Relaxed structures: Cmcm Sr3Sn2O7(001) on I-42d CuGaSe2(103)

1 cell of Sr3Sn2O7(001) on 1 of CuGaSe2(103), with [010] along [010]; the film is strained by −2.2% and −3.4% in the plane and +2.3% along its normal. The learned potential PET-MAD placed the film on the substrate, for up to three pairs of terminations. DFT then relaxed up to 6 Å on each side of the interface, with the rest of the substrate held and the rest of the film rigid, and the same atoms of each slab alone.

The interface (16 Cu, 16 Ga, 49 O, 32 Se, 14 Sn and 21 Sr atoms), relaxed in r2SCAN+rVV10:
148
Lattice="5.5943 0 0 -2.7971 10.0444 0 0 0 60.48" pbc="T T F"
Se -1.743 9.321 7.873
Se -1.509 5.571 8.512
Cu 2.649 0.664 8.584
Cu -0.469 7.651 8.98
Ga -0.432 3.937 9.682
Se 4.246 1.71 9.78
Ga 2.873 9.735 9.984
Se 1.408 7.808 10.413
Cu 3.032 5.923 10.627
Se 1.428 4.074 11.185
Cu 2.714 2.082 11.618
Se 1.384 0.133 11.997
Ga 0.028 8.256 12.343
Se -1.431 6.341 12.724
Ga 0 4.428 13.128
Se 4.196 2.483 13.5
Cu 0 0.574 13.897
Se 1.42 8.691 14.281
Cu 2.797 6.765 14.665
Se 1.399 4.856 15.062
Ga 2.797 2.911 15.434
Se 1.377 0.984 15.818
Ga 0 9.101 16.203
Se -1.399 7.157 16.575
Cu 0 5.248 16.971
Se 4.217 3.321 17.355
Cu 0 1.394 17.74
Se 1.399 9.53 18.136
Ga 2.797 7.585 18.509
Se 1.377 5.658 18.893
Ga 2.797 3.731 19.277
Se 1.399 1.786 19.649
Cu 0 9.921 20.046
Se -1.377 7.995 20.43
Cu 0 6.068 20.814
Se 4.196 4.159 21.211
Ga 0 2.214 21.583
Se 4.174 0.287 21.967
Ga 2.797 8.405 22.352
Se 1.399 6.46 22.724
Cu 2.797 4.551 23.12
Se 1.42 2.624 23.505
Cu 2.797 0.697 23.889
Se -1.399 8.832 24.285
Ga 0 6.888 24.658
Se 4.174 4.961 25.042
Ga 0 3.034 25.426
Se 4.196 1.089 25.799
Cu 2.797 9.225 26.195
Se 1.42 7.309 26.605
Cu 2.821 5.403 26.975
Se 1.392 3.5 27.337
Ga 2.722 1.521 27.657
Se -1.411 9.6 28.136
Ga 0.086 7.719 28.604
Se -1.364 5.801 28.885
Cu 0.013 3.894 29.257
Se 4.2 1.952 29.478
Cu 2.598 9.95 29.885
Se 1.388 8.056 30.635
Ga 2.934 6.146 30.877
Se 1.387 4.343 31.17
Ga 2.677 2.271 31.268
Se 0.933 0.77 31.817
O 3.635 6.156 32.603
O 3.514 2.132 32.892
Sn -0.32 1.992 33.901
O -0.329 4.051 33.95
Sn -0.375 6.022 33.899
Sr 2.464 7.851 34.053
O -0.056 7.954 34.057
Sr 2.606 4.055 34.201
Sr 2.593 0.242 34.262
O 5.166 0.051 34.46
O 1.205 2.255 35.308
O 1.16 5.848 35.321
O -1.659 6.096 35.457
O 4.019 2.186 35.569
Sr -0.286 4.051 36.823
O 2.288 0.077 36.865
Sr 5.324 0.351 36.914
Sn 2.501 2.093 36.907
Sn 2.484 6.063 36.902
Sr -0.256 7.771 36.891
O 2.255 8.048 36.881
O 2.746 4.089 36.956
O 1.073 2.375 38.347
O -1.714 6.282 38.348
O 3.871 1.866 38.356
O 1.082 5.771 38.355
O 5.553 0.088 39.812
Sr 2.437 0.331 39.813
Sn -0.326 2.084 39.811
O -0.684 4.074 39.814
Sr 2.444 4.073 39.81
Sn -0.324 6.065 39.811
Sr 2.439 7.816 39.809
O -0.038 8.06 39.807
O 3.878 1.864 41.274
O 1.082 2.373 41.267
O 1.076 5.776 41.273
O -1.721 6.285 41.268
O 2.197 0.088 42.732
Sr 5.311 0.331 42.734
Sn 2.481 2.084 42.731
Sr -0.288 4.074 42.729
O 2.84 4.074 42.729
Sn 2.482 6.065 42.73
Sr -0.28 7.817 42.729
O 2.195 8.06 42.732
O 3.871 1.866 44.194
O 1.073 2.375 44.186
O 1.082 5.771 44.194
O -1.714 6.282 44.186
Sn -0.326 2.084 45.65
Sr 2.444 4.073 45.649
Sn -0.324 6.065 45.649
Sr 2.439 7.816 45.647
O -0.038 8.06 45.646
O 5.553 0.088 45.651
Sr 2.437 0.331 45.652
O -0.684 4.074 45.653
O 3.878 1.864 47.113
O 1.082 2.373 47.106
O 1.076 5.776 47.112
O -1.721 6.285 47.107
O 2.817 4.073 48.325
Sr -0.342 4.073 48.392
Sn 2.474 2.133 48.596
Sn 2.474 6.013 48.595
O 2.272 0.117 48.745
Sr 5.275 0.38 48.652
Sr -0.317 7.766 48.652
O 2.269 8.028 48.749
O 0.892 2.454 49.829
O 0.898 5.688 49.834
O 3.761 2.186 50.211
O 3.765 5.957 50.207
O 5.112 0.182 51.404
Sr 2.526 0.292 51.424
Sr 2.525 7.854 51.423
O -0.482 7.964 51.399
Sn -0.174 2.172 51.516
Sn -0.173 5.973 51.517
Sr 2.457 4.074 51.578
O -0.74 4.072 52.022
O 1.469 2.087 52.589
O 1.467 6.06 52.593

The strained slab of Cmcm Sr3Sn2O7(001) alone (49 O, 14 Sn and 21 Sr atoms), relaxed in r2SCAN+rVV10:
84
Lattice="5.5943 0 0 -2.7971 10.0444 0 0 0 33.6" pbc="T T F"
O 3.538 2.068 6.95
O 3.538 6.133 6.947
O 0.008 4.099 7.479
Sr 2.495 4.1 7.761
Sn -0.422 2.171 8.027
Sn -0.422 6.026 8.025
O -0.005 0.211 8.139
O -0.005 7.987 8.143
Sr 2.481 0.317 8.167
Sr 2.481 7.881 8.168
O 1.219 2.419 9.329
O 1.215 5.779 9.334
O 4.097 2.205 9.719
O -1.502 5.989 9.713
O 2.279 0.138 10.838
O 2.28 8.058 10.84
Sn 2.479 2.159 10.942
Sn 2.48 6.037 10.942
Sr 5.336 0.388 10.97
Sr -0.257 7.808 10.964
Sr -0.316 4.1 11.056
O 2.769 4.098 11.222
O 3.852 1.889 12.429
O 1.054 2.399 12.42
O 1.063 5.795 12.428
O -1.733 6.306 12.421
O 5.534 0.112 13.885
Sr 2.418 0.355 13.886
Sn -0.345 2.107 13.884
O -0.703 4.098 13.887
Sr 2.425 4.097 13.883
Sn -0.343 6.088 13.884
Sr 2.42 7.84 13.882
O -0.057 8.083 13.88
O 3.859 1.888 15.347
O 1.063 2.397 15.34
O 1.057 5.799 15.346
O -1.74 6.309 15.341
O 2.178 0.111 16.805
Sr 5.292 0.355 16.806
Sn 2.462 2.107 16.804
Sr -0.307 4.098 16.802
O 2.821 4.097 16.802
Sn 2.463 6.088 16.803
Sr -0.299 7.84 16.802
O 2.176 8.083 16.805
O 3.852 1.889 18.267
O 1.054 2.399 18.259
O 1.063 5.795 18.267
O -1.733 6.306 18.259
O 5.534 0.112 19.724
Sr 2.418 0.355 19.724
Sn -0.345 2.107 19.723
O -0.703 4.098 19.726
Sr 2.425 4.097 19.722
Sn -0.343 6.088 19.722
Sr 2.42 7.84 19.72
O -0.057 8.083 19.719
O 3.859 1.888 21.186
O 1.063 2.397 21.179
O 1.057 5.799 21.185
O -1.74 6.309 21.18
O 2.798 4.097 22.398
Sr -0.361 4.097 22.465
Sr 5.256 0.403 22.725
Sn 2.454 2.156 22.669
Sn 2.455 6.036 22.668
Sr -0.336 7.789 22.725
O 2.253 0.141 22.818
O 2.251 8.052 22.822
O 0.873 2.478 23.901
O 0.879 5.711 23.907
O 3.742 2.209 24.284
O 3.746 5.981 24.28
O 5.093 0.205 25.477
Sr 2.507 0.315 25.497
Sr 2.506 7.877 25.496
O -0.501 7.987 25.472
Sn -0.193 2.196 25.589
Sn -0.192 5.997 25.59
Sr 2.438 4.098 25.651
O -0.759 4.096 26.095
O 1.45 2.111 26.662
O 1.448 6.083 26.666

The interface (16 Cu, 16 Ga, 49 O, 32 Se, 14 Sn and 21 Sr atoms), relaxed in r2SCAN+rVV10:
148
Lattice="5.5943 0 0 -2.7971 10.0444 0 0 0 60.48" pbc="T T F"
Se 4.053 0.865 7.829
Se 1.378 7.05 8.672
Ga 2.309 9.265 8.92
Se 1.384 3.21 9.581
Ga 2.435 5.297 9.837
Cu 2.961 1.285 9.883
Se -1.388 9.44 10.397
Cu 0.094 7.519 10.668
Se -1.287 5.599 11.242
Ga 0.019 3.526 11.537
Se 4.153 1.66 11.951
Ga 2.824 9.808 12.342
Se 1.391 7.875 12.688
Cu 2.785 5.951 13.076
Se 1.42 4.018 13.489
Cu 2.797 2.091 13.873
Se 1.399 0.182 14.269
Ga 0 8.282 14.642
Se -1.42 6.355 15.026
Ga 0 4.428 15.41
Se 4.196 2.483 15.783
Cu 0 0.574 16.179
Se 1.42 8.691 16.563
Cu 2.797 6.765 16.948
Se 1.399 4.856 17.344
Ga 2.797 2.911 17.716
Se 1.377 0.984 18.101
Ga 0 9.101 18.485
Se -1.399 7.157 18.857
Cu 0 5.248 19.254
Se 4.217 3.321 19.638
Cu 0 1.394 20.022
Se 1.399 9.53 20.418
Ga 2.797 7.585 20.791
Se 1.377 5.658 21.175
Ga 2.797 3.731 21.559
Se 1.399 1.786 21.932
Cu 0 9.921 22.328
Se -1.377 7.995 22.712
Cu 0 6.068 23.097
Se 4.196 4.159 23.493
Ga 0 2.214 23.865
Se 4.174 0.287 24.25
Ga 2.797 8.405 24.634
Se 1.399 6.46 25.006
Cu 2.797 4.551 25.403
Se 1.42 2.624 25.787
Cu 2.797 0.697 26.171
Se -1.399 8.832 26.568
Ga 0.019 6.899 26.962
Se 4.159 4.997 27.327
Ga -0.043 3.059 27.66
Se 4.206 1.08 28.058
Cu 2.822 9.236 28.512
Se 1.468 7.298 28.896
Cu 2.895 5.405 29.312
Se 1.377 3.547 29.531
Ga 2.669 1.552 29.877
Se -1.3 9.542 30.404
Ga 0.143 7.471 30.895
Cu -0.09 3.95 31.331
Se -1.561 5.905 31.365
Se 4.008 2.104 31.749
Cu 5.389 0.183 31.836
O 0.944 7.534 32.571
O 0.858 3.458 33.007
O 2.882 9.403 33.676
Sn 2.573 7.422 33.839
Sr -0.197 9.292 33.915
Sn 2.557 3.385 34.012
Sr -0.069 5.466 34.159
O 2.489 5.467 34.177
Sr -0.119 1.695 34.406
O 2.651 1.442 34.566
O 4.154 3.704 35.329
O -1.503 7.425 35.295
O 1.288 7.738 35.435
O 1.376 3.517 35.703
Sr 2.64 5.511 36.834
O 0.08 5.568 36.885
Sn -0.177 7.549 36.897
O -0.4 1.525 36.961
Sr 2.662 1.773 37.013
Sn -0.176 3.553 36.961
Sr 2.67 9.223 37.016
O -0.464 9.508 37.06
O 1.2 3.318 38.396
O 3.997 3.827 38.387
O -1.589 7.223 38.395
O 1.209 7.734 38.388
Sr -0.232 9.268 39.849
O 2.885 9.512 39.847
O 2.882 1.54 39.853
Sr -0.234 1.783 39.853
Sn 2.597 3.536 39.851
Sr -0.227 5.525 39.85
O 2.239 5.526 39.854
Sn 2.599 7.517 39.851
O 1.207 3.316 41.314
O 4.005 3.825 41.307
O -1.595 7.227 41.313
O 1.203 7.737 41.308
O 5.12 1.54 42.772
Sr 2.64 1.783 42.774
Sn -0.19 3.536 42.771
O 0.169 5.526 42.769
Sr 2.635 5.526 42.769
Sn -0.189 7.517 42.77
Sr 2.643 9.269 42.769
O -0.476 9.512 42.773
O 1.2 3.318 44.234
O 3.997 3.827 44.226
O -1.589 7.223 44.234
O 1.209 7.734 44.227
O 2.882 1.54 45.691
Sr -0.234 1.783 45.692
Sn 2.597 3.536 45.69
Sr -0.227 5.525 45.689
O 2.239 5.526 45.693
Sn 2.599 7.517 45.69
Sr -0.232 9.268 45.688
O 2.885 9.512 45.686
O 4.005 3.825 47.146
O 1.203 7.737 47.147
O 1.207 3.316 47.153
O -1.595 7.227 47.152
O 0.146 5.525 48.365
Sr 2.582 5.525 48.432
Sn -0.198 3.585 48.636
Sn -0.197 7.465 48.635
Sr 2.604 1.832 48.692
Sr 2.606 9.217 48.692
O -0.399 1.569 48.786
O -0.401 9.48 48.789
O 3.815 3.906 49.869
O -1.773 7.14 49.874
O 1.094 7.409 50.247
O 1.09 3.638 50.251
O 2.441 1.634 51.444
O 2.441 9.416 51.439
Sr -0.145 1.744 51.464
Sr -0.146 9.306 51.463
Sn 2.749 3.624 51.556
Sr -0.214 5.526 51.619
Sn 2.75 7.425 51.557
O 2.183 5.524 52.062
O 4.393 3.539 52.629
O -1.204 7.512 52.633
